Relaxed surfaces of Li2ZnSnO4 (I-4m2)

Miller indices refer to the conventional cell with roughly a = 4.2 Å, c = 9.2 Å. A slab's termination, or an adsorbate's site, needn't be the most stable one. Unless it was free, the lattice is the bulk crystal's, which may come from another functional.

A (100) slab with H2O added as an adsorbate (2 H, 16 Li, 33 O, 8 Sn and 8 Zn atoms), relaxed in r2SCAN with the first 32 atoms held:
67
Lattice="8.3644 0 0 0 8.957 0 0 0 20.5533" pbc="T T F"
O 2.091 4.735 5.713
O 6.273 4.735 5.713
Li 2.091 2.26 5.829
Li 6.273 2.26 5.829
O 2.091 8.689 5.821
O 6.273 8.689 5.821
Li 0 0.216 5.899
Li 4.182 0.216 5.899
O 0 2.353 5.921
O 4.182 2.353 5.921
Zn 0 4.384 5.92
Zn 4.182 4.384 5.92
O 0 6.52 5.891
O 4.182 6.52 5.891
Sn 2.091 6.722 5.928
Sn 6.273 6.722 5.928
Zn 2.091 0 7.981
Zn 6.273 0 7.981
O 0 0.221 7.981
O 4.182 0.221 7.981
Sn 0 2.239 7.981
O 2.091 2.173 7.981
Sn 4.182 2.239 7.981
O 6.273 2.173 7.981
O 0 4.258 7.981
O 4.182 4.258 7.981
Li 2.091 4.478 7.981
Li 6.273 4.478 7.981
Li 0 6.718 7.981
Li 4.182 6.718 7.981
O 2.091 6.784 7.981
O 6.273 6.784 7.981
Li 4.134 8.89 9.896
Zn 4.203 4.529 10.025
O 0.005 6.733 9.998
O 4.198 6.658 9.973
Li 0.036 8.898 9.976
Li 6.27 1.919 10.055
Li 2.084 2.021 10.067
O 8.342 2.199 10.075
O 4.201 2.267 10.076
Zn 8.353 4.501 10.082
O 2.063 4.718 10.09
O 6.305 4.754 10.108
Sn 2.091 6.742 10.141
Sn 6.294 6.772 10.125
O 2.118 8.795 10.08
O 6.224 8.813 10.063
Li 2.01 4.407 12.038
Sn 8.361 2.171 12.116
O 2.083 2.382 12.089
Sn 4.141 2.355 12.112
Li 6.332 4.607 12.097
Zn 5.903 8.911 12.13
O 6.253 1.923 12.181
O 8.248 4.128 12.232
O 4.3 4.309 12.188
O 2.334 6.835 12.158
O 6.159 6.981 12.178
Zn 2.156 8.819 12.225
Li 4.202 6.323 12.33
O 0.22 0.243 12.489
O 4.016 0.43 12.559
Li 7.92 7.395 12.893
H 1.319 6.372 13.372
H 0.221 5.302 13.517
O 0.522 6.142 13.927

A (100) slab with H2O added as an adsorbate (2 H, 16 Li, 33 O, 8 Sn and 8 Zn atoms), relaxed in r2SCAN with the first 32 atoms held:
67
Lattice="8.3644 0 0 0 8.957 0 0 0 20.5533" pbc="T T F"
O 2.091 4.735 5.713
O 6.273 4.735 5.713
Li 2.091 2.26 5.829
Li 6.273 2.26 5.829
O 2.091 8.689 5.821
O 6.273 8.689 5.821
Li 0 0.216 5.899
Li 4.182 0.216 5.899
O 0 2.353 5.921
O 4.182 2.353 5.921
Zn 0 4.384 5.92
Zn 4.182 4.384 5.92
O 0 6.52 5.891
O 4.182 6.52 5.891
Sn 2.091 6.722 5.928
Sn 6.273 6.722 5.928
Zn 2.091 0 7.981
Zn 6.273 0 7.981
O 0 0.221 7.981
O 4.182 0.221 7.981
Sn 0 2.239 7.981
O 2.091 2.173 7.981
Sn 4.182 2.239 7.981
O 6.273 2.173 7.981
O 0 4.258 7.981
O 4.182 4.258 7.981
Li 2.091 4.478 7.981
Li 6.273 4.478 7.981
Li 0 6.718 7.981
Li 4.182 6.718 7.981
O 2.091 6.784 7.981
O 6.273 6.784 7.981
Zn 0.018 4.498 10.031
Zn 4.161 4.507 10.02
O 2.084 4.747 10.045
O 6.278 4.72 10.045
O 4.186 6.683 10.024
Li 4.212 8.943 9.983
Li 8.352 8.93 9.975
Li 2.079 1.863 10.101
Li 6.271 2.04 10.082
O 0.004 2.207 10.085
O 4.162 2.244 10.066
O 0.001 6.694 10.06
Sn 6.27 6.744 10.113
Sn 2.096 6.772 10.122
O 2.102 8.802 10.101
O 6.278 8.794 10.092
Li 6.274 4.474 12.03
Sn 4.187 2.333 12.1
Sn 8.334 2.307 12.124
O 6.246 2.48 12.084
Li 2.087 4.656 12.066
O 2.08 1.965 12.167
O 0.095 4.288 12.173
O 4.066 4.307 12.171
Li 8.325 6.352 12.218
O 2.139 6.817 12.16
O 6.263 6.764 12.154
Zn 6.23 8.778 12.245
Li 4.211 6.309 12.265
Zn 2.372 8.814 12.337
O 4.335 0.373 12.446
O 8.045 0.422 12.659
H 0.652 0.027 13.828
O 1.544 8.809 14.287
H 1.536 7.887 14.562

A (100) slab with H2O added as an adsorbate (2 H, 16 Li, 33 O, 8 Sn and 8 Zn atoms), relaxed in r2SCAN with the first 32 atoms held:
67
Lattice="8.3644 0 0 0 8.957 0 0 0 20.5533" pbc="T T F"
O 2.091 4.735 5.713
O 6.273 4.735 5.713
Li 2.091 2.26 5.829
Li 6.273 2.26 5.829
O 2.091 8.689 5.821
O 6.273 8.689 5.821
Li 0 0.216 5.899
Li 4.182 0.216 5.899
O 0 2.353 5.921
O 4.182 2.353 5.921
Zn 0 4.384 5.92
Zn 4.182 4.384 5.92
O 0 6.52 5.891
O 4.182 6.52 5.891
Sn 2.091 6.722 5.928
Sn 6.273 6.722 5.928
Zn 2.091 0 7.981
Zn 6.273 0 7.981
O 0 0.221 7.981
O 4.182 0.221 7.981
Sn 0 2.239 7.981
O 2.091 2.173 7.981
Sn 4.182 2.239 7.981
O 6.273 2.173 7.981
O 0 4.258 7.981
O 4.182 4.258 7.981
Li 2.091 4.478 7.981
Li 6.273 4.478 7.981
Li 0 6.718 7.981
Li 4.182 6.718 7.981
O 2.091 6.784 7.981
O 6.273 6.784 7.981
O -0.001 6.702 10.048
O 4.183 6.718 10.049
O 2.089 8.797 10.044
O 6.276 8.8 10.047
Li 0.001 8.946 9.968
Li 4.181 8.927 9.963
Li 2.076 1.959 10.058
Li 6.289 1.964 10.055
O 4.19 2.221 10.07
O 8.358 2.208 10.086
Zn 0 4.477 10.098
Zn 4.182 4.485 10.092
O 2.104 4.726 10.094
O 6.26 4.727 10.092
Sn 2.091 6.747 10.102
Sn 6.273 6.748 10.101
Sn 4.178 2.219 12.105
Li 2.084 4.693 12.139
Li 6.28 4.692 12.124
O 2.098 6.882 12.145
O 6.267 6.885 12.145
Zn 2.092 8.889 12.142
Zn 6.27 8.891 12.135
O 2.09 2.007 12.161
O 6.274 2.004 12.214
Sn 0.011 2.245 12.159
O 4.186 4.178 12.222
O 8.359 4.215 12.174
Li 0.002 6.947 12.222
Li 4.18 6.955 12.239
O 0.004 0.208 12.408
O 4.179 0.231 12.385
H 8.266 0.958 14.234
O 8.279 1.907 14.489
H 7.369 2.116 14.734

A (100) slab (16 Li, 32 O, 8 Sn and 8 Zn atoms), relaxed in r2SCAN with the first 32 atoms held:
64
Lattice="8.3644 0 0 0 8.957 0 0 0 20.5533" pbc="T T F"
O 2.091 4.735 5.713
O 6.273 4.735 5.713
Li 2.091 2.26 5.829
Li 6.273 2.26 5.829
O 2.091 8.689 5.821
O 6.273 8.689 5.821
Li 0 0.216 5.899
Li 4.182 0.216 5.899
O 0 2.353 5.921
O 4.182 2.353 5.921
Zn 0 4.384 5.92
Zn 4.182 4.384 5.92
O 0 6.52 5.891
O 4.182 6.52 5.891
Sn 2.091 6.722 5.928
Sn 6.273 6.722 5.928
Zn 2.091 0 7.981
Zn 6.273 0 7.981
O 0 0.221 7.981
O 4.182 0.221 7.981
Sn 0 2.239 7.981
O 2.091 2.173 7.981
Sn 4.182 2.239 7.981
O 6.273 2.173 7.981
O 0 4.258 7.981
O 4.182 4.258 7.981
Li 2.091 4.478 7.981
Li 6.273 4.478 7.981
Li 0 6.718 7.981
Li 4.182 6.718 7.981
O 2.091 6.784 7.981
O 6.273 6.784 7.981
Li 4.118 8.944 9.943
Zn 4.239 4.496 10.05
O 4.185 6.621 10.036
Li 0.081 8.946 9.991
Li 6.275 1.907 10.064
O 8.348 2.231 10.071
O 4.207 2.298 10.085
Li 2.09 2.479 10.071
Zn 8.316 4.483 10.092
O 2.067 4.652 10.076
O 6.296 4.751 10.085
Sn 2.09 6.692 10.111
O 8.362 6.715 10.059
Sn 6.275 6.771 10.109
O 2.131 8.729 10.056
O 6.221 8.807 10.062
Sn 0.013 2.186 12.115
Sn 4.166 2.329 12.13
O 2.102 2.4 12.136
Li 1.907 4.519 12.134
O 2.108 6.768 12.147
Zn 2.173 8.811 12.148
O 6.274 1.887 12.218
O 8.255 4.151 12.213
O 4.34 4.29 12.227
Li 6.355 4.708 12.152
O 6.262 6.917 12.162
Zn 6.044 8.858 12.174
Li 4.12 6.312 12.289
Li 0.006 7.086 12.259
O 0.22 0.229 12.376
O 4.05 0.369 12.476
